Relaxed point defects in SiAlTe (R-3m)

Each is one defect in a periodic cell, named by the atoms that it adds and removes. Nearby atoms may have rearranged, and its site needn't be the most stable one. Unless it was free, the lattice is the bulk crystal's, which may come from another functional.

One interstitial Te atom (Al16Si16Te17, charge +2), relaxed in r2SCAN+rVV10:
49
Lattice="1.9967 -10.3754 0 -9.9837 -3.4585 0 0 -4.6113 -11.783" pbc="T T T"
Te -0.37 -8.998 -10.74
Al -8.055 -13.785 -10.471
Te -7.956 -16.399 -10.297
Te -5.748 -12.58 -10.321
Te -3.943 -16.175 -9.96
Te -1.93 -12.677 -9.9
Te -7.955 -9.305 -9.93
Te -3.932 -9.279 -9.667
Te -1.926 -5.786 -9.702
Al -4.017 -13.846 -8.738
Al 0.134 -7.214 -8.682
Al -7.98 -6.928 -8.737
Al 0.089 -13.752 -8.627
Al -6.022 -10.506 -8.63
Al -1.674 -10.363 -8.648
Al -3.982 -6.913 -8.583
Te 1.066 -9.934 -7.993
Si -4.052 -13.843 -6.283
Si -8.047 -6.955 -6.281
Si -6.066 -10.472 -6.174
Si -0.012 -6.975 -6.186
Si -4.054 -6.942 -6.157
Si -2.008 -3.451 -6.163
Si -2.036 -10.428 -6.137
Si -8.064 -13.864 -5.643
Si -6.064 -8.133 -5.557
Si -2.036 -8.101 -5.557
Si -4.044 -4.608 -5.559
Si -5.989 -15.049 -5.541
Si -4.045 -11.577 -5.501
Si -0.024 -4.658 -5.533
Si -0.11 -11.598 -5.266
Si -8.042 -11.5 -5.251
Al -4.021 -11.613 -3.052
Al -6.012 -8.093 -3.117
Al -2.031 -8.133 -3.114
Al -8.005 -4.641 -3.097
Al -4.081 -4.594 -3.104
Al -0.062 -4.643 -3.091
Al -8.051 -11.576 -2.849
Al -0.159 -11.574 -2.845
Te -4.029 -9.273 -1.855
Te -2.081 -5.805 -1.9
Te -6.026 -5.812 -1.819
Te -0.031 -2.333 -1.836
Te -6.002 -12.761 -1.738
Te -8.008 -9.195 -1.739
Te -0.124 -9.232 -1.66
Te -4.114 -2.401 -1.62

One interstitial Te atom (Al16Si16Te17, charge +4), relaxed in r2SCAN+rVV10:
49
Lattice="1.9967 -10.3754 0 -9.9837 -3.4585 0 0 -4.6113 -11.783" pbc="T T T"
Te -3.968 -9.215 -10.067
Te 0.023 -9.171 -10.066
Te -1.983 -5.725 -10.092
Te -2.017 -12.676 -10.026
Te -7.982 -9.119 -9.974
Te -8.054 -16.114 -9.807
Te -4.013 -16.097 -9.8
Te -6.008 -12.611 -9.816
Al -1.944 -10.355 -8.759
Al -0.145 -13.919 -8.655
Al -5.966 -10.172 -8.686
Al -3.82 -6.983 -8.743
Al -0.005 -6.879 -8.747
Al -8.083 -13.759 -8.623
Al -3.947 -13.739 -8.601
Al -8.037 -6.899 -8.559
Si -1.967 -10.376 -6.313
Si -3.984 -6.892 -6.296
Si -0.016 -6.905 -6.292
Si -8.029 -13.847 -6.208
Si -3.96 -13.835 -6.188
Si -5.98 -10.428 -6.25
Si -1.986 -3.444 -6.196
Si -8 -6.909 -6.13
Si -5.97 -8.082 -5.668
Si -8.015 -11.532 -5.613
Si -3.945 -11.52 -5.592
Si -2.002 -8.089 -5.602
Si -5.995 -14.938 -5.548
Si -0.024 -11.532 -5.489
Si -3.972 -4.627 -5.505
Si -0.003 -4.64 -5.503
Al -8.028 -11.624 -3.2
Al -3.89 -11.605 -3.176
Al -5.932 -8.09 -3.239
Al -1.845 -7.987 -3.143
Al -8.007 -4.817 -3.112
Al -0.165 -4.55 -3.056
Al -0.046 -11.554 -3.042
Al -3.983 -4.653 -3.05
Te -5.966 -12.751 -1.986
Te -7.959 -9.267 -2
Te -3.918 -9.25 -1.99
Te 0.028 -9.233 -1.777
Te -5.991 -5.871 -1.823
Te -2.002 -5.806 -1.707
Te -4.01 -2.36 -1.732
Te -0.023 -2.317 -1.732
Te -5.986 -10.376 -0.007

One interstitial Te atom (Al16Si16Te17, charge -2), loosely relaxed in r2SCAN+rVV10:
49
Lattice="1.9967 -10.3754 0 -9.9837 -3.4585 0 0 -4.6113 -11.783" pbc="T T T"
Te -2.441 -12.411 -10.637
Te -7.845 -16.08 -10.301
Te -1.97 -5.917 -10.248
Te -3.943 -16.091 -9.962
Te -7.941 -9.257 -10.028
Te -0.019 -9.309 -9.956
Te -6.085 -12.699 -9.813
Te -4.017 -9.14 -9.807
Al -3.824 -13.734 -8.791
Al -1.991 -10.586 -8.769
Al -8.036 -6.904 -8.791
Al -0.021 -6.915 -8.775
Al -8.075 -14.011 -8.683
Al -3.909 -6.76 -8.674
Al -6.006 -10.367 -8.632
Al -0.728 -4.176 -8.487
Te -0.952 -13.304 -7.997
Si -4.038 -13.825 -6.314
Si -2.04 -10.381 -6.287
Si -8.011 -6.892 -6.335
Si -0.05 -6.943 -6.313
Si -8.062 -13.912 -6.219
Si -6.046 -10.369 -6.204
Si -3.998 -6.856 -6.216
Si 0.011 -4.633 -5.627
Si -2.108 -3.441 -5.616
Si -6.015 -14.999 -5.524
Si -8.049 -11.571 -5.533
Si -4.027 -11.537 -5.537
Si -2.029 -8.076 -5.512
Si -6.019 -8.033 -5.536
Si -0.086 -11.436 -5.287
Si -4.159 -4.627 -5.308
Al -0.03 -4.608 -3.18
Al -8.076 -11.538 -3.093
Al -4.047 -11.544 -3.12
Al -2.053 -8.058 -3.073
Al -6.078 -8.033 -3.097
Al -8.019 -4.654 -3.087
Al -0.091 -11.44 -2.896
Al -4.168 -4.613 -2.919
Te -6.043 -12.702 -1.837
Te -8.046 -9.23 -1.795
Te -4.087 -9.236 -1.846
Te -2.056 -5.718 -1.833
Te -0.043 -2.322 -1.798
Te -0.064 -9.122 -1.661
Te -4.106 -2.275 -1.689
Te -6.118 -5.821 -1.627

One interstitial Te atom (Al16Si16Te17, charge -4), loosely relaxed in r2SCAN+rVV10:
49
Lattice="1.9967 -10.3754 0 -9.9837 -3.4585 0 0 -4.6113 -11.783" pbc="T T T"
Te -7.606 -15.875 -10.619
Te -2.062 -12.669 -10.232
Te -3.936 -16.165 -10.089
Te -1.898 -5.672 -10.076
Te -7.961 -9.16 -9.978
Te 0.031 -9.16 -10.045
Te -5.976 -12.568 -9.911
Te -3.914 -9.186 -9.885
Al -8.117 -6.737 -8.877
Al -8.009 -13.944 -8.804
Al -3.925 -13.852 -8.783
Al -1.817 -10.514 -8.721
Al -5.942 -10.283 -8.663
Al 0 -6.855 -8.725
Al -3.888 -6.783 -8.737
Al -1.223 -14.438 -8.181
Te 0.676 -12.686 -7.736
Si -7.999 -6.829 -6.422
Si -4.032 -13.811 -6.324
Si -7.971 -13.684 -6.3
Si -1.928 -10.327 -6.265
Si -3.994 -6.905 -6.292
Si 0.019 -6.855 -6.284
Si -5.974 -10.271 -6.239
Si -6.025 -14.938 -5.588
Si -3.958 -11.488 -5.607
Si -6.015 -7.968 -5.593
Si -4.039 -4.633 -5.634
Si 0.063 -11.468 -5.48
Si -7.951 -11.428 -5.539
Si -1.97 -7.995 -5.509
Si 0.129 -4.619 -5.475
Si -1.98 -3.721 -4.924
Al -3.976 -11.552 -3.189
Al -8 -4.687 -3.16
Al -3.724 -4.622 -3.169
Al 0.006 -11.52 -3.071
Al -8.038 -11.431 -3.106
Al -6.12 -7.956 -3.146
Al -2.013 -7.982 -3.056
Al -0.37 -4.631 -3.089
Te -5.998 -12.701 -1.954
Te -4.086 -9.225 -1.943
Te -0.006 -9.164 -1.776
Te -8.072 -9.144 -1.827
Te -6.001 -5.712 -1.791
Te -4.011 -2.285 -1.815
Te -0.013 -2.294 -1.765
Te -2.117 -5.878 -1.447

One interstitial Te atom (Al16Si16Te17, charge +1, atomic moments summing to 0.5 μB), loosely relaxed in r2SCAN+rVV10:
49
Lattice="1.9967 -10.3754 0 -9.9837 -3.4585 0 0 -4.6113 -11.783" pbc="T T T"
Te -0.379 -9.009 -10.724
Al -8.07 -13.789 -10.42
Te -7.964 -16.399 -10.295
Te -5.76 -12.582 -10.322
Te -3.965 -16.176 -9.957
Te -1.942 -12.68 -9.928
Te -7.971 -9.304 -9.934
Te -3.967 -9.283 -9.733
Te -1.944 -5.792 -9.739
Al -4.02 -13.842 -8.741
Al -1.702 -10.36 -8.675
Al 0.12 -7.212 -8.68
Al -7.996 -6.931 -8.726
Al 0.072 -13.766 -8.641
Al -6.03 -10.506 -8.637
Al -3.992 -6.935 -8.598
Te 1.093 -9.928 -7.96
Si -4.045 -13.834 -6.294
Si -8.047 -6.955 -6.273
Si -6.058 -10.475 -6.178
Si -2.023 -10.422 -6.2
Si -0.011 -6.971 -6.203
Si -4.043 -6.943 -6.176
Si -1.999 -3.445 -6.181
Si -8.044 -13.877 -5.64
Si -4.039 -4.604 -5.556
Si -5.961 -15.053 -5.51
Si -4.025 -11.571 -5.497
Si -6.057 -8.133 -5.546
Si -2.026 -8.108 -5.536
Si -0.023 -4.657 -5.508
Si -0.116 -11.594 -5.271
Si -8.038 -11.499 -5.251
Al -4.008 -11.613 -3.055
Al -6.01 -8.098 -3.105
Al -2.026 -8.133 -3.109
Al -7.989 -4.642 -3.083
Al -4.078 -4.588 -3.108
Al -0.063 -4.627 -3.068
Al -8.048 -11.571 -2.852
Al -0.164 -11.574 -2.865
Te -2.087 -5.807 -1.886
Te -4.023 -9.28 -1.841
Te -6.014 -5.812 -1.802
Te -0.03 -2.305 -1.821
Te -5.99 -12.752 -1.735
Te -8.008 -9.196 -1.72
Te -0.115 -9.238 -1.655
Te -4.106 -2.402 -1.608

One interstitial Te atom (Al16Si16Te17, charge +3, atomic moments summing to 0.6 μB), relaxed in r2SCAN+rVV10:
49
Lattice="1.9967 -10.3754 0 -9.9837 -3.4585 0 0 -4.6113 -11.783" pbc="T T T"
Te 0.016 -9.179 -10.073
Te -1.995 -5.717 -10.076
Te -2.033 -12.684 -10.016
Te -3.967 -9.202 -10.038
Te -7.97 -9.115 -10.014
Te -8.116 -16.13 -9.785
Te -3.989 -16.102 -9.801
Te -6.023 -12.627 -9.77
Al -1.946 -10.361 -8.756
Al 0.012 -6.871 -8.784
Al -5.975 -10.183 -8.683
Al -3.829 -6.963 -8.706
Al -0.156 -13.911 -8.619
Al -8.102 -13.779 -8.611
Al -3.949 -13.758 -8.587
Al -8.046 -6.89 -8.598
Si -1.965 -10.373 -6.317
Si -3.98 -6.892 -6.264
Si -0.001 -6.901 -6.341
Si -8.027 -13.844 -6.204
Si -3.963 -13.84 -6.18
Si -5.977 -10.413 -6.248
Si -7.998 -6.912 -6.168
Si -2.009 -3.457 -6.175
Si -8.01 -11.525 -5.62
Si -3.946 -11.521 -5.595
Si -5.972 -8.077 -5.631
Si -1.977 -8.074 -5.623
Si -5.996 -14.952 -5.55
Si -0.024 -11.533 -5.483
Si -3.985 -4.63 -5.458
Si -0.006 -4.639 -5.534
Al -8.026 -11.607 -3.213
Al -3.872 -11.585 -3.188
Al -5.924 -8.099 -3.201
Al -1.835 -7.998 -3.179
Al -7.997 -4.807 -3.115
Al -0.156 -4.569 -3.093
Al -0.044 -11.548 -3.044
Al -4 -4.661 -3.016
Te -5.952 -12.737 -2.031
Te -7.983 -9.264 -1.996
Te -3.858 -9.235 -2.012
Te 0.043 -9.225 -1.784
Te -6.003 -5.874 -1.784
Te -0.023 -2.331 -1.759
Te -1.992 -5.815 -1.725
Te -4.005 -2.352 -1.727
Te -5.986 -10.379 -0.006

One interstitial Te atom (Al16Si16Te17, charge -1, atomic moments summing to 0.4 μB), loosely relaxed in r2SCAN+rVV10:
49
Lattice="1.9967 -10.3754 0 -9.9837 -3.4585 0 0 -4.6113 -11.783" pbc="T T T"
Te -2.446 -12.411 -10.628
Te -7.824 -16.123 -10.222
Te -1.921 -5.909 -10.176
Te -3.9 -16.075 -9.999
Te -0.007 -9.348 -9.997
Te -7.967 -9.244 -9.972
Te -6.097 -12.707 -9.852
Te -4.021 -9.131 -9.836
Al -3.855 -13.727 -8.798
Al -2.006 -10.562 -8.777
Al 0.001 -7.023 -8.761
Al -7.918 -6.867 -8.787
Al -8.066 -13.99 -8.663
Al -3.915 -6.779 -8.654
Al -5.991 -10.382 -8.643
Al -0.818 -4.115 -8.524
Te -0.992 -13.273 -7.988
Si -4.038 -13.824 -6.318
Si -2.042 -10.379 -6.294
Si -0.056 -6.955 -6.31
Si -8.018 -6.883 -6.339
Si -8.067 -13.902 -6.211
Si -6.035 -10.377 -6.216
Si -4.009 -6.86 -6.208
Si 0.013 -4.643 -5.606
Si -2.104 -3.445 -5.621
Si -6.018 -14.991 -5.527
Si -8.045 -11.564 -5.54
Si -4.021 -11.539 -5.533
Si -2.037 -8.081 -5.509
Si -6.032 -8.04 -5.55
Si -0.088 -11.435 -5.292
Si -4.161 -4.629 -5.311
Al -0.042 -4.605 -3.163
Al -8.083 -11.545 -3.101
Al -4.038 -11.546 -3.115
Al -2.046 -8.063 -3.072
Al -6.085 -8.021 -3.108
Al -8.013 -4.65 -3.089
Al -0.097 -11.441 -2.898
Al -4.177 -4.604 -2.917
Te -4.092 -9.228 -1.867
Te -6.047 -12.697 -1.848
Te -8.048 -9.23 -1.818
Te -2.059 -5.716 -1.846
Te -0.042 -2.324 -1.811
Te -0.061 -9.128 -1.658
Te -4.1 -2.274 -1.676
Te -6.124 -5.817 -1.628

One interstitial Te atom (Al16Si16Te17, charge -3, atomic moments summing to 0.4 μB), loosely relaxed in r2SCAN+rVV10:
49
Lattice="1.9967 -10.3754 0 -9.9837 -3.4585 0 0 -4.6113 -11.783" pbc="T T T"
Te -7.689 -15.94 -10.554
Te -2.042 -12.648 -10.243
Te -1.948 -5.692 -10.062
Te -3.984 -16.152 -10.036
Te -7.984 -9.158 -9.969
Te -3.971 -9.193 -9.963
Te 0.008 -9.162 -10.022
Te -5.99 -12.595 -9.945
Al -8.011 -13.931 -8.8
Al -3.918 -13.819 -8.776
Al -1.923 -10.46 -8.775
Al -8.147 -6.765 -8.815
Al -5.968 -10.311 -8.683
Al -3.934 -6.832 -8.748
Al -0.017 -6.849 -8.714
Al -1.2 -14.413 -8.22
Te 0.787 -12.774 -7.7
Si -8.026 -6.846 -6.353
Si -4.046 -13.794 -6.318
Si -7.956 -13.654 -6.307
Si -5.974 -10.268 -6.254
Si -1.975 -10.331 -6.311
Si -4.009 -6.912 -6.304
Si 0.003 -6.864 -6.273
Si -4.033 -4.615 -5.703
Si -6.032 -14.926 -5.568
Si -3.975 -11.485 -5.585
Si -6.017 -7.98 -5.568
Si -7.949 -11.406 -5.53
Si 0.053 -11.392 -5.534
Si -1.989 -8.023 -5.535
Si 0.085 -4.636 -5.423
Si -2.031 -3.622 -4.945
Al -3.964 -11.526 -3.164
Al -3.811 -4.59 -3.192
Al 0.005 -11.612 -3.131
Al -8.01 -11.441 -3.095
Al -6.059 -7.985 -3.122
Al -1.993 -8.032 -3.086
Al -7.974 -4.64 -3.144
Al -0.138 -4.619 -3.013
Te -5.973 -12.676 -1.913
Te -4.035 -9.215 -1.888
Te -7.982 -9.171 -1.751
Te 0.013 -9.212 -1.835
Te -5.973 -5.715 -1.808
Te -4.012 -2.282 -1.799
Te 0.017 -2.269 -1.764
Te -2.043 -5.838 -1.6

Al in place of one Te atom (Al17Si16Te15, charge +1), relaxed in r2SCAN+rVV10:
48
Lattice="1.9967 -10.3754 0 -9.9837 -3.4585 0 0 -4.6113 -11.783" pbc="T T T"
Al -0.564 -8.89 -11.396
Te -3.949 -16.133 -9.996
Te -6.15 -12.654 -9.957
Te -1.931 -12.591 -9.966
Te -8.067 -15.963 -9.942
Te -8.012 -9.306 -9.935
Te -3.793 -9.256 -9.923
Te -1.841 -5.925 -9.9
Al 0.042 -13.865 -8.709
Al -4.051 -13.78 -8.724
Al -5.922 -10.374 -8.67
Al -8.027 -6.859 -8.731
Al -3.958 -6.928 -8.663
Al -8.354 -13.579 -8.603
Al -1.629 -10.252 -8.617
Al 0.105 -7.337 -8.611
Si -3.993 -13.806 -6.284
Si -7.98 -6.903 -6.294
Si -1.998 -3.462 -6.27
Si -8.003 -13.795 -6.194
Si -5.965 -10.356 -6.223
Si -1.952 -10.367 -6.198
Si 0.023 -6.966 -6.198
Si -3.987 -6.918 -6.221
Si -5.996 -14.967 -5.576
Si 0.013 -4.625 -5.616
Si -3.967 -11.516 -5.512
Si 0.02 -11.543 -5.477
Si -5.998 -8.057 -5.509
Si -1.99 -8.072 -5.457
Si -3.997 -4.6 -5.548
Si -7.948 -11.505 -5.434
Al 0.013 -4.633 -3.195
Al -3.995 -11.512 -3.058
Al -0.048 -11.528 -3.055
Al -6.012 -8.042 -3.06
Al -7.951 -4.562 -3.127
Al -4.048 -4.553 -3.116
Al -7.982 -11.529 -2.999
Al -2.012 -8.138 -3.036
Te -2.011 -5.746 -1.889
Te 0.02 -2.316 -1.884
Te -5.993 -5.733 -1.785
Te -5.975 -12.69 -1.739
Te -8.041 -9.184 -1.741
Te -4.032 -9.217 -1.735
Te 0 -9.245 -1.728
Te -4.004 -2.306 -1.736

Al in place of one Te atom (Al17Si16Te15, charge +3), relaxed in r2SCAN+rVV10:
48
Lattice="1.9967 -10.3754 0 -9.9837 -3.4585 0 0 -4.6113 -11.783" pbc="T T T"
Te -8.051 -16.076 -10.109
Te -3.984 -16.124 -10.137
Te -6.062 -12.643 -10.116
Te -1.961 -12.625 -10.108
Te -7.997 -9.26 -10.104
Te -3.939 -9.206 -10.106
Te -1.967 -5.809 -10.109
Al -4.012 -13.822 -8.829
Al -0.002 -13.847 -8.793
Al -5.966 -10.359 -8.787
Al -7.986 -6.878 -8.832
Al -4.001 -6.9 -8.795
Al -7.81 -13.921 -8.678
Al -2.175 -10.47 -8.675
Al 0.012 -6.687 -8.669
Al -0.004 -9.231 -7.382
Si -3.974 -13.84 -6.378
Si -5.98 -10.359 -6.352
Si -7.967 -6.927 -6.382
Si -4.015 -6.905 -6.366
Si -2.014 -3.477 -6.359
Si -7.906 -13.877 -6.228
Si -2.068 -10.4 -6.224
Si -0.005 -6.863 -6.22
Si 0.002 -11.557 -5.577
Si -7.957 -11.52 -5.56
Si -5.984 -8.069 -5.59
Si -2.036 -8.05 -5.557
Si -3.996 -4.62 -5.589
Si 0.014 -4.518 -5.56
Si -5.884 -15.047 -5.544
Si -4.072 -11.592 -5.532
Al -7.993 -11.548 -3.095
Al -4.002 -11.545 -3.086
Al 0.002 -11.531 -3.113
Al -5.991 -8.07 -3.146
Al -1.995 -8.086 -3.095
Al -7.951 -4.642 -3.097
Al -3.999 -4.634 -3.146
Al 0.003 -4.625 -3.119
Te -7.981 -9.232 -1.861
Te -1.987 -5.773 -1.858
Te -3.981 -2.331 -1.863
Te 0.008 -2.322 -1.861
Te -5.995 -12.712 -1.834
Te -3.998 -9.232 -1.85
Te 0.001 -9.242 -1.839
Te -5.964 -5.79 -1.82

Al in place of one Te atom (Al17Si16Te15, charge -1), relaxed in r2SCAN+rVV10:
48
Lattice="1.9967 -10.3754 0 -9.9837 -3.4585 0 0 -4.6113 -11.783" pbc="T T T"
Te -7.951 -16.163 -10.012
Te -3.997 -16.122 -9.961
Te -5.935 -12.682 -10.016
Te -2.016 -12.681 -10.029
Te -7.972 -9.178 -10.034
Te -4.05 -9.203 -10.015
Te -2.031 -5.691 -10.021
Al -0.003 -9.217 -9.365
Al -0.007 -6.847 -8.778
Al -7.928 -13.851 -8.729
Al -3.967 -13.813 -8.699
Al -0.004 -13.78 -8.728
Al -6.02 -10.38 -8.734
Al -2.058 -10.385 -8.736
Al -7.979 -6.925 -8.7
Al -3.967 -6.915 -8.722
Si -7.948 -13.856 -6.264
Si -3.993 -13.837 -6.256
Si -6 -10.39 -6.285
Si -2.037 -10.394 -6.275
Si -7.985 -6.916 -6.258
Si -3.985 -6.924 -6.283
Si 0 -6.892 -6.302
Si -1.992 -3.447 -6.281
Si -7.996 -11.537 -5.555
Si 0.001 -11.519 -5.551
Si -1.983 -8.078 -5.563
Si -5.966 -15.002 -5.479
Si -4.013 -11.542 -5.502
Si -5.985 -8.082 -5.547
Si -3.984 -4.617 -5.543
Si 0.001 -4.606 -5.522
Al -4.024 -11.555 -3.081
Al -7.99 -11.544 -3.12
Al -0.002 -11.536 -3.121
Al -5.984 -8.091 -3.108
Al -1.982 -8.085 -3.132
Al -7.96 -4.637 -3.053
Al -3.983 -4.631 -3.104
Al 0.001 -4.606 -3.098
Te -6.009 -12.698 -1.768
Te -7.985 -9.236 -1.803
Te -3.977 -9.237 -1.817
Te 0.005 -9.237 -1.811
Te -5.953 -5.803 -1.776
Te -1.976 -5.784 -1.8
Te -3.99 -2.325 -1.814
Te -0.006 -2.316 -1.781

Al in place of one Te atom (Al17Si16Te15, charge -3), loosely relaxed in r2SCAN+rVV10:
48
Lattice="1.9967 -10.3754 0 -9.9837 -3.4585 0 0 -4.6113 -11.783" pbc="T T T"
Al -0.043 -9.137 -10.591
Te -4.009 -16.11 -9.919
Te -7.999 -16.048 -9.888
Te -6.062 -12.694 -9.869
Te -2.021 -12.607 -9.888
Te -8.052 -9.204 -9.888
Te -3.959 -9.239 -9.874
Te -1.965 -5.757 -9.883
Al -8.498 -13.521 -8.797
Al -1.51 -10.094 -8.786
Al 0.006 -7.409 -8.768
Al -4.004 -13.774 -8.675
Al -0.012 -13.806 -8.713
Al -6.011 -10.348 -8.712
Al -8.035 -6.901 -8.681
Al -3.975 -6.916 -8.704
Si -8.025 -13.805 -6.362
Si -6.007 -10.373 -6.268
Si -1.957 -10.366 -6.33
Si -3.984 -6.915 -6.261
Si 0.005 -6.916 -6.318
Si -1.992 -3.432 -6.263
Si -3.997 -13.83 -6.239
Si -7.997 -6.9 -6.243
Si -6.038 -14.952 -5.553
Si -3.973 -11.503 -5.558
Si -8.001 -11.533 -5.521
Si 0.013 -11.507 -5.507
Si -5.988 -8.065 -5.524
Si -1.972 -8.075 -5.531
Si -3.978 -4.607 -5.522
Si -0.007 -4.619 -5.519
Al -7.986 -11.534 -3.105
Al -3.984 -11.527 -3.132
Al 0.032 -11.531 -3.087
Al -5.989 -8.075 -3.101
Al -1.993 -8.075 -3.113
Al -8.035 -4.604 -3.114
Al -3.981 -4.624 -3.099
Al -0.007 -4.61 -3.081
Te -5.976 -12.677 -1.792
Te -7.973 -9.232 -1.784
Te -3.986 -9.233 -1.792
Te 0.007 -9.224 -1.777
Te -5.999 -5.76 -1.816
Te -2 -5.784 -1.767
Te -3.987 -2.309 -1.805
Te 0.014 -2.318 -1.718

Al in place of one Te atom (Al17Si16Te15, charge +2, atomic moments summing to 0.3 μB), loosely relaxed in r2SCAN+rVV10:
48
Lattice="1.9967 -10.3754 0 -9.9837 -3.4585 0 0 -4.6113 -11.783" pbc="T T T"
Te -3.93 -16.096 -10.077
Te -8.012 -16.008 -10.071
Te -5.952 -12.611 -10.144
Te -1.912 -12.601 -10.069
Te -7.919 -9.191 -10.113
Te -3.882 -9.187 -10.072
Te -1.891 -5.813 -10.044
Al -3.969 -13.782 -8.794
Al 0.056 -13.823 -8.78
Al -7.924 -13.682 -8.822
Al -5.92 -10.351 -8.788
Al -3.948 -6.896 -8.752
Al -7.973 -6.833 -8.811
Al 0.151 -6.826 -8.736
Al -2.091 -10.421 -8.628
Al 0.028 -9.208 -7.468
Si -7.982 -6.937 -6.37
Si -7.968 -13.874 -6.3
Si -3.987 -13.833 -6.348
Si -6.006 -10.384 -6.345
Si -4.023 -6.921 -6.325
Si -0.038 -6.906 -6.252
Si -2.028 -3.475 -6.349
Si -2.101 -10.418 -6.203
Si -5.933 -15.035 -5.608
Si -0.028 -11.56 -5.568
Si -7.987 -11.537 -5.557
Si -6.001 -8.092 -5.589
Si -4.003 -4.627 -5.585
Si -0.004 -4.555 -5.6
Si -4.101 -11.602 -5.488
Si -2.053 -8.076 -5.538
Al -0.013 -4.67 -3.153
Al -8.001 -4.629 -3.158
Al -8.018 -11.569 -3.097
Al -4.048 -11.577 -3.058
Al -0.036 -11.549 -3.117
Al -6.006 -8.102 -3.147
Al -2.016 -8.107 -3.086
Al -4 -4.633 -3.147
Te -8.001 -9.252 -1.851
Te -6.001 -5.79 -1.885
Te -0.01 -2.356 -1.905
Te -6.043 -12.744 -1.803
Te -4.019 -9.25 -1.826
Te -0.017 -9.266 -1.823
Te -2.001 -5.789 -1.847
Te -4.006 -2.346 -1.835

Al in place of one Te atom (Al17Si16Te15, charge -2, atomic moments summing to 0.4 μB), loosely relaxed in r2SCAN+rVV10:
48
Lattice="1.9967 -10.3754 0 -9.9837 -3.4585 0 0 -4.6113 -11.783" pbc="T T T"
Al 0.033 -9.169 -10.617
Te -7.989 -16.093 -9.933
Te -4.022 -16.109 -9.94
Te -6.045 -12.688 -9.902
Te -1.965 -12.491 -9.872
Te -8.112 -9.314 -9.875
Te -3.974 -9.204 -9.902
Te -2.017 -5.73 -9.93
Al -8.378 -13.633 -8.787
Al -3.979 -13.751 -8.69
Al -0.006 -13.794 -8.703
Al -6.002 -10.359 -8.7
Al -1.573 -9.956 -8.707
Al -0.183 -7.389 -8.726
Al -8.039 -6.945 -8.693
Al -4.004 -6.892 -8.696
Si -8 -13.822 -6.346
Si -3.983 -13.826 -6.254
Si -5.997 -10.373 -6.262
Si -1.96 -10.345 -6.285
Si -7.988 -6.917 -6.256
Si -3.983 -6.913 -6.253
Si -0.018 -6.933 -6.292
Si -1.992 -3.44 -6.262
Si -6.011 -14.967 -5.568
Si -3.969 -11.506 -5.555
Si -7.997 -11.538 -5.537
Si 0.019 -11.511 -5.516
Si -5.984 -8.067 -5.522
Si -1.99 -8.066 -5.475
Si -3.978 -4.607 -5.521
Si -0.004 -4.625 -5.538
Al -7.988 -11.546 -3.115
Al -3.974 -11.519 -3.124
Al 0.022 -11.526 -3.095
Al -5.981 -8.069 -3.094
Al -2.009 -8.068 -3.058
Al -8.002 -4.609 -3.132
Al -3.983 -4.616 -3.093
Al -0.006 -4.624 -3.099
Te -5.971 -12.685 -1.817
Te -7.972 -9.241 -1.808
Te -4.001 -9.237 -1.765
Te 0.012 -9.228 -1.776
Te -5.992 -5.758 -1.807
Te -1.998 -5.763 -1.757
Te -3.981 -2.304 -1.801
Te 0.024 -2.314 -1.78

Si in place of one Al atom (Al15Si17Te16, charge -1), relaxed in r2SCAN+rVV10:
48
Lattice="1.9967 -10.3754 0 -9.9837 -3.4585 0 0 -4.6113 -11.783" pbc="T T T"
Te -2.022 -12.641 -10.072
Te -7.965 -16.118 -10.029
Te -6.007 -12.664 -10.003
Te -7.987 -9.217 -9.952
Te -4.008 -9.208 -9.975
Te -1.992 -5.78 -10.011
Te -4.015 -16.133 -9.941
Te -0.003 -9.191 -9.939
Al -0.019 -13.805 -8.806
Al -7.979 -13.835 -8.682
Al -3.99 -13.796 -8.703
Al -5.978 -10.385 -8.665
Al -2.004 -10.375 -8.684
Al -3.985 -6.904 -8.673
Al -8.019 -6.916 -8.647
Al -0.002 -6.883 -8.637
Si -2.029 -3.439 -6.389
Si -3.989 -13.824 -6.265
Si -7.992 -13.83 -6.248
Si -5.981 -10.379 -6.234
Si -2.002 -10.378 -6.248
Si -7.997 -6.919 -6.209
Si -3.996 -6.91 -6.244
Si -0.004 -6.906 -6.201
Si -5.987 -14.978 -5.528
Si -0.001 -11.552 -5.537
Si -7.976 -11.531 -5.489
Si -3.982 -11.537 -5.485
Si -5.983 -8.075 -5.491
Si -2.004 -8.071 -5.508
Si -3.973 -4.595 -5.541
Si -0.051 -4.583 -5.532
Si -1.142 -3.982 -3.514
Al 0.009 -11.74 -3.086
Al -1.947 -8.095 -3.074
Al -7.931 -4.654 -3.098
Al -3.776 -4.506 -3.091
Al -3.975 -11.559 -3.037
Al -7.971 -11.47 -3.046
Al -6.041 -8.117 -3.049
Te 0.044 -9.32 -1.877
Te -5.877 -5.753 -1.892
Te -5.988 -12.736 -1.798
Te -8.011 -9.214 -1.837
Te -3.965 -9.226 -1.807
Te 0.096 -2.418 -1.802
Te -1.862 -5.812 -1.749
Te -4.01 -2.294 -1.658
